Relaxed surfaces of PtAu3H2 (Cmcm)

Miller indices refer to the conventional cell with roughly a = 2.9 Å, b = 37.4 Å, c = 2.9 Å. A slab's termination, or an adsorbate's site, needn't be the most stable one. Unless it was free, the lattice is the bulk crystal's, which may come from another functional.

A (010) slab (6 Au, 4 H and 2 Pt atoms), relaxed in r2SCAN+D4:
12
Lattice="2.8928 0 0 0 2.9 0 0 0 30.548" pbc="T T F"
H 0.723 0 7.094
H 2.17 1.45 7.1
Pt 2.17 0 8.019
Au 0.723 1.45 10.119
Au 2.17 0 12.177
Au 0.723 1.45 14.24
Au 2.17 0 16.308
Au 0.723 1.45 18.371
Au 2.17 0 20.429
Pt 0.723 1.45 22.529
H 0.723 0 23.448
H 2.17 1.45 23.454
